Relaxed structures: amorphous SiO2/HfO2 with an oxide layer of 75% Ti and 25% Po

Each slab has the added oxide between SiO2 below and HfO2 above. Learned potentials melted, quenched and relaxed it. DFT then relaxed only its middle, for up to 12 steps.

A slab (Hf24O112Po2Si24Ti6), relaxed in r2SCAN:
168
Lattice="10.5 0 0 0 10.5 0 0 0 29" pbc="T T F"
O 8.124 0.929 5.163
O 7.974 6.078 5.307
O 0.269 1.223 5.435
O 9.106 3.44 5.364
O 7.489 8.835 5.38
O 5.513 0.102 5.476
Si 9.298 1.867 5.801
Si 7.098 10.354 5.825
O 2.879 0.58 5.975
O 4.642 2.486 6.068
Si 8.251 4.642 6.086
O 5.643 7.14 6.1
Si 7.268 7.373 6.061
O 1.047 9.253 6.24
O 6.774 4.021 6.285
O 4.247 4.987 6.322
Si 1.318 0.357 6.356
Si 4.408 0.924 6.36
O 2.831 7.26 6.419
Si 4.265 6.544 6.742
Si 5.257 3.793 6.754
Si 1.547 7.996 7.146
O 7.22 0.104 7.437
O 9.171 1.807 7.421
O 0.276 7.023 7.429
O 9.016 5.047 7.475
O 8.074 7.434 7.494
O 4.71 0.629 7.95
O 1.049 0.831 7.893
Si 9.333 6.546 8.049
O 5.75 8.758 8.253
O 5.366 3.629 8.367
O 4.401 6.579 8.364
Si 6.03 10.327 8.49
Si 10.263 1.562 8.574
O 2.059 8.61 8.553
O 2.837 3.448 8.927
O 0.24 2.968 9.191
Si 5.169 7.655 9.308
Si 4.315 3.679 9.579
O 9.718 0.548 9.72
O 9.551 6.513 9.655
O 6.288 0.14 10.033
Si 1.597 3.202 10.027
Si 2.453 8.489 10.073
O 6.341 7.196 10.348
O 4.023 8.253 10.289
O 4.769 2.496 10.578
O 4.235 4.998 10.568
O 1.547 7.267 10.583
O 2.03 9.865 10.717
Si 10.445 7.207 10.831
O 1.967 1.914 10.918
O 9.834 8.687 10.976
O 1.317 4.383 11.085
Si 9.594 10.272 11.125
O 7.03 3.475 11.586
Si 6.55 10.478 11.63
Si 1.819 0.557 11.745
O 8.155 0.009 11.765
Si 5.634 2.73 11.927
Si 6.293 7.479 11.977
O 0.218 0.327 12.223
O 9.759 2.537 12.159
Si 4.208 5.217 12.187
O 10.489 6.277 12.161
O 5.978 9.07 12.184
O 5.911 1.219 12.472
Si 1.178 5.156 12.523
O 5.133 6.491 12.568
Po 8.675 4.106 12.667
O 4.759 3.802 12.84
O 2.741 5.552 12.827
O 7.665 7.157 12.778
O 2.763 0.42 12.992
O 0.457 4.471 13.794
Ti 9.849 1.496 13.865
O 8.339 2.859 14.205
O 0.924 8.798 14.23
O 8.76 0.241 14.337
Ti 7.9 6.921 14.651
O 7.204 5.291 14.755
Hf 2.448 10.087 14.772
O 0.759 1.223 15.029
O 3.85 8.699 15.002
O 9.591 6.586 15.275
O 6.958 8.247 15.511
O 3.373 1.135 15.66
Ti 0.475 8.07 15.743
O 1.572 6.487 15.933
O 5.31 3.485 16
Hf 7.433 3.68 16.016
O 1.874 3.789 16.02
Ti 0.424 4.996 15.964
Po 3.854 5.085 15.96
Hf 7.72 10.198 15.996
O 5.687 10.302 16.049
O 9.491 3.768 16.276
Ti 4.979 8.518 16.337
O 7.229 1.719 16.355
O 9.457 9.009 16.45
O 4.998 6.681 16.466
O 1.665 9.294 16.689
Hf 5.047 1.566 16.805
Hf 1.751 1.964 16.792
O 3.701 4.626 17.835
O 7.588 4.396 17.89
O 0.357 5.092 17.881
O 4.064 9.205 17.916
O 7.658 9.976 17.963
O 3.277 1.541 18.1
O 0.326 2.027 18.056
Hf 9.475 3.443 18.427
Ti 2.287 8.598 18.474
Hf 9.173 8.678 18.509
O 5.678 1.341 18.7
O 0.502 7.862 18.674
O 8.402 7.022 18.912
O 2.675 6.977 19.199
O 5.638 6.682 19.253
O 8.363 2.188 19.393
Hf 4.112 0.267 19.566
Hf 4.097 5.5 19.62
Hf 7.217 5.574 19.582
Hf 0.738 5.946 19.642
Hf 7.402 0.558 19.678
O 2.362 9.705 19.899
O 9.405 4.716 20.04
O 2.151 4.646 20.133
O 9.022 9.78 20.117
O 5.662 4.301 20.158
O 5.721 9.817 20.182
O 0.449 0.477 21.756
O 3.949 0.484 21.753
O 7.449 0.484 21.755
O 0.453 5.727 21.76
O 3.95 5.735 21.758
O 7.449 5.736 21.76
O 7.453 3.21 21.948
O 0.45 8.451 21.941
O 0.451 3.201 21.95
O 3.95 3.209 21.953
O 3.951 8.458 21.955
O 7.449 8.458 21.953
Hf 2.2 4.322 22.243
Hf 5.701 4.327 22.238
Hf 9.203 4.324 22.242
Hf 2.199 9.571 22.234
Hf 5.699 9.574 22.24
Hf 9.2 9.573 22.235
Hf 0.449 1.733 23.341
Hf 3.949 1.736 23.339
Hf 7.45 1.74 23.337
Hf 0.45 6.988 23.339
Hf 3.949 6.986 23.344
Hf 7.449 6.99 23.344
O 2.198 0.441 23.706
O 5.697 0.446 23.709
O 9.199 0.443 23.708
O 2.202 5.694 23.714
O 5.698 5.695 23.712
O 9.2 5.696 23.713
O 2.198 2.883 23.771
O 5.702 2.886 23.763
O 9.2 2.885 23.768
O 2.195 8.136 23.765
O 5.7 8.137 23.772
O 9.203 8.138 23.764

A slab (Hf24O112Po2Si24Ti6), relaxed in r2SCAN:
168
Lattice="10.5 0 0 0 10.5 0 0 0 29" pbc="T T F"
O 7.371 4.934 5.215
O 4.651 5.591 5.187
O 2.756 3.813 5.423
O 6.246 7.569 5.402
O 1.428 1.684 5.463
O 9.384 2.866 5.457
O 9.777 0.232 5.727
Si 6.162 5.963 5.705
O 4.251 1.66 5.889
Si 10.389 1.69 6.031
Si 8.045 3.649 6.044
Si 3.29 5.213 6.006
O 2.093 6.323 6.018
O 6.211 10.37 6.028
Si 2.782 2.344 6.111
O 6.855 2.518 6.067
O 8.3 8.687 6.175
Si 6.706 8.83 6.348
O 0.492 8.458 6.365
Si 5.757 1.38 6.503
Si 9.676 9.382 6.611
Si 1.117 7.121 7.057
O 6.214 5.723 7.31
O 8.59 4.231 7.484
O 3.717 4.89 7.536
O 10.267 6.33 7.543
O 10.495 1.789 7.663
O 2.528 2.356 7.73
O 6.161 8.542 7.845
O 5.701 1.542 8.115
O 9.468 9.701 8.181
O 0.676 4.146 8.347
Si 9.78 4.975 8.309
Si 5.046 5.304 8.342
O 2.06 7.514 8.328
Si 1.121 2.605 8.504
Si 10.426 0.225 9.125
O 1.335 9.932 9.102
O 5.423 3.989 9.196
Si 5.275 8.235 9.182
O 4.892 6.64 9.255
O 3.857 9.047 9.267
Si 2.294 8.668 9.444
Si 5.851 2.441 9.487
O 0.845 1.759 9.819
O 9.255 5.169 9.816
O 7.396 2.521 9.976
O 9.229 0.524 10.139
O 6.142 8.718 10.446
O 4.962 1.793 10.67
O 1.873 8.174 10.927
Po 9.127 2.372 10.993
Ti 8.943 5.796 11.523
O 7.635 6.955 11.547
Si 6.55 8.142 11.904
O 10.424 6.708 11.96
O 10.261 9.382 12.037
Si 0.755 8.103 12.107
Si 4.863 1.839 12.311
O 8.586 4.2 12.426
O 0.72 1.245 12.594
O 8.673 1.199 12.565
O 3.29 1.955 12.664
O 5.313 7.559 12.722
O 5.793 3.081 12.789
O 7.33 9.243 12.843
Si 9.981 0.221 12.936
O 5.457 0.495 12.996
Si 1.952 1.779 13.569
O 1.45 8.079 13.558
Ti 7.129 3.885 13.725
Si 6.507 10.162 13.934
O 6.686 5.512 13.955
O 1.479 3.169 14.201
O 9.801 10.339 14.463
O 2.059 0.578 14.66
Hf 5.503 6.986 14.658
O 5.688 9.14 14.899
O 7.305 0.575 15.027
O 4.04 5.744 14.993
Si 1.111 7.583 15.061
O 1.316 5.983 15.23
O 7.116 3.115 15.385
O 4.483 1.61 15.492
O 9.136 5.138 15.451
Hf 0.627 4.144 15.701
O 10.173 7.991 15.653
O 9.744 2.341 15.768
Po 3.505 10.242 15.827
O 7.282 7.238 15.876
Ti 9.205 0.619 16.016
O 2.267 8.131 16.055
Ti 6.031 1.726 16.335
Si 8.378 6.193 16.431
Hf 3.12 6.223 16.643
O 4.766 7.606 16.593
O 2.193 4.199 17.011
Hf 8.367 3.372 17.084
O 0.081 10.452 17.145
O 8.3 9.362 17.206
O 5.561 0.101 17.296
O 7.485 5.179 17.417
Hf 6.338 8.636 17.355
Ti 9.927 8.621 17.39
O 8.042 1.385 17.466
O 10.164 4.166 17.537
O 2.833 0.205 17.654
O 5.929 2.971 17.683
O 9.201 6.824 17.739
O 4.396 5.658 18.185
O 1.547 6.292 18.239
Hf 1.202 4.19 18.885
O 4.961 8.818 18.906
Hf 1.146 0.351 19.01
O 0.938 2.265 18.985
O 6.898 7.324 18.953
O 0.479 8.658 18.988
Hf 4.736 3.886 19.137
Hf 4.506 0.338 19.222
O 3.892 2.189 19.151
O 8.244 3.355 19.196
Hf 8.163 5.666 19.329
Hf 8.169 1.352 19.564
Hf 4.904 6.989 19.639
Ti 1.331 7.188 19.763
O 9.761 0.236 19.926
O 6.483 0.351 19.94
O 2.926 4.64 20.019
O 6.237 5.071 20.038
O 10.118 5.342 19.982
O 2.993 7.582 20.013
O 2.785 10.307 20.091
O 1.171 1.167 21.661
O 4.665 1.165 21.655
O 8.174 1.168 21.654
O 1.171 6.415 21.658
O 4.668 6.416 21.658
O 8.172 6.419 21.655
O 4.666 3.895 21.847
O 8.168 3.897 21.848
O 1.171 9.142 21.849
O 8.171 9.148 21.849
O 1.169 3.893 21.851
O 4.667 9.144 21.854
Hf 2.917 5.014 22.143
Hf 6.417 5.013 22.141
Hf 9.918 5.013 22.141
Hf 2.918 10.263 22.147
Hf 6.419 10.262 22.14
Hf 9.922 10.264 22.142
Hf 1.168 2.429 23.243
Hf 4.667 2.428 23.236
Hf 8.168 2.427 23.236
Hf 1.169 7.678 23.241
Hf 4.668 7.677 23.242
Hf 8.17 7.68 23.238
O 2.92 1.14 23.616
O 6.419 1.138 23.606
O 9.919 1.139 23.613
O 2.918 6.388 23.613
O 6.42 6.389 23.61
O 9.919 6.39 23.609
O 2.918 3.581 23.669
O 6.415 3.578 23.663
O 9.916 3.58 23.667
O 2.917 8.83 23.673
O 6.419 8.829 23.666
O 9.919 8.831 23.667

A slab (Hf24O112Po2Si24Ti6), relaxed in r2SCAN:
168
Lattice="10.5 0 0 0 10.5 0 0 0 29" pbc="T T F"
O 0.847 8.879 5.112
O 0.932 1.259 5.328
O 0.265 6.257 5.439
O 2.784 7.264 5.455
Si 1.23 7.497 5.882
O 1.045 3.868 6.033
Si 0.783 10.255 5.963
O 8.918 4.305 6.101
O 5.348 8.243 6.064
O 4.71 5.647 6.192
Si 10.377 4.962 6.346
Si 4.135 7.156 6.311
Si 1.398 2.364 6.457
O 9.794 10.191 6.56
O 8.168 1.87 6.683
O 4.761 0.127 6.849
O 2.973 2.084 6.758
O 6.418 3.913 6.879
O 2.071 10.156 6.982
Si 7.937 3.423 7.056
Si 5.804 9.42 7.133
O 7.31 9.97 7.064
Si 8.584 0.428 7.307
Si 3.33 0.616 7.388
Si 5.347 4.935 7.508
O 1.03 7.616 7.512
O 0.608 2.029 7.838
O 10.328 5.417 7.908
O 3.703 7.353 7.87
O 4.253 4.157 8.417
O 5.888 6.121 8.53
O 8.192 3.64 8.63
O 5.713 8.797 8.636
Si 0.256 6.779 8.677
O 9.165 0.664 8.828
Si 4.938 7.411 8.927
O 3.46 0.611 8.995
Si 10.479 1.483 9.223
O 9.474 7.494 9.357
O 1.44 6.603 9.753
O 1.062 0.607 10.009
Si 3.908 3.788 9.973
Si 8.781 3.66 10.14
O 10.045 2.657 10.222
Si 2.606 1.015 10.3
O 2.757 2.661 10.347
O 5.266 3.136 10.522
O 4.706 7.485 10.507
O 9.416 5.053 10.636
O 3.436 5.163 10.709
Si 8.719 7.704 10.789
O 8.446 9.296 10.881
O 7.246 7.011 10.953
O 6.697 0.922 11.059
Si 2.257 6.227 11.08
O 7.697 3.304 11.269
Si 6.351 2.449 11.493
O 2.952 0.185 11.645
Si 5.886 7.599 11.633
Si 7.384 10.139 11.785
O 1.208 5.386 11.975
Si 10.082 5.524 12.049
O 9.631 7.092 12.022
O 2.568 7.564 11.971
O 6.135 9.132 12.101
Ti 2.199 9.271 12.633
O 5.428 6.732 12.902
O 0.477 9.465 12.92
O 5.75 2.518 13
O 8.205 0.11 13.074
O 9.914 4.504 13.283
O 0.118 1.581 13.562
Po 1.505 3.269 13.658
O 3.229 4.665 13.783
Ti 9.865 0.104 13.995
Ti 4.619 3.31 14.23
O 3.105 2.219 14.375
O 2.771 9.19 14.394
Po 4.255 6.491 14.516
O 8.052 5.478 14.612
O 8.247 2.642 14.699
O 5.402 4.934 14.862
O 7.868 8.193 14.92
Ti 9.202 4.096 15.111
O 0.63 3.612 15.51
O 8.5 0.167 15.574
Ti 7.043 1.638 15.556
Si 1.688 9.065 15.627
O 0.521 10.204 15.551
O 5.553 2.75 15.736
O 1.128 7.545 15.712
O 6.068 10.403 15.652
Ti 7.51 6.567 15.816
Si 7.436 9.461 15.776
O 5.621 7.261 15.886
O 9.094 4.244 16.955
O 8.871 6.682 17.114
O 2.172 9.39 17.159
O 6.733 5.374 17.348
O 7.211 8.996 17.341
O 7.036 1.739 17.389
O 1.732 1.837 17.441
Hf 0.344 7.108 17.528
O 9.694 1.741 17.603
O 1.231 5.296 17.619
O 4.185 5.319 17.589
O 4.506 1.77 17.75
Hf 0.461 3.422 17.684
O 9.957 8.939 17.748
Hf 0.474 0.193 17.817
Hf 5.537 3.608 17.77
O 4.618 8.833 17.796
Hf 5.661 0.08 17.957
Hf 5.475 6.983 17.971
Hf 8.299 5.332 18.822
O 1.821 7.292 18.969
Hf 2.987 1.85 19.087
Hf 8.319 1.851 19.076
O 7.073 3.595 19.105
Hf 2.784 5.359 19.08
Hf 8.409 8.779 19.07
Hf 3.024 8.921 19.081
O 7.067 7.103 19.211
O 7.112 0.076 19.317
O 1.821 3.547 19.29
O 1.816 0.087 19.355
O 9.622 3.655 19.437
O 9.621 0.118 19.532
O 4.341 3.627 19.482
O 9.625 6.971 19.49
O 4.353 0.092 19.566
O 4.232 7.03 19.569
O 3.191 1.846 21.177
O 8.439 1.844 21.173
O 3.186 5.338 21.179
O 8.436 5.338 21.18
O 3.19 8.837 21.18
O 8.438 8.835 21.178
O 0.464 1.841 21.373
O 5.715 1.839 21.369
O 0.462 5.34 21.382
O 5.713 5.338 21.376
O 0.464 8.837 21.376
O 5.714 8.838 21.373
Hf 4.602 0.089 21.662
Hf 9.852 0.089 21.66
Hf 4.598 3.588 21.661
Hf 9.849 3.589 21.666
Hf 4.599 7.087 21.663
Hf 9.849 7.089 21.669
Hf 1.936 1.84 22.761
Hf 7.186 1.84 22.757
Hf 1.935 5.338 22.765
Hf 7.184 5.337 22.764
Hf 1.935 8.837 22.764
Hf 7.184 8.837 22.761
O 3.229 0.091 23.132
O 8.478 0.091 23.127
O 3.227 3.588 23.135
O 8.478 3.588 23.137
O 3.226 7.088 23.134
O 8.476 7.089 23.139
O 0.789 0.09 23.187
O 6.039 0.091 23.187
O 0.786 3.587 23.193
O 6.037 3.587 23.186
O 0.786 7.091 23.196
O 6.036 7.089 23.189
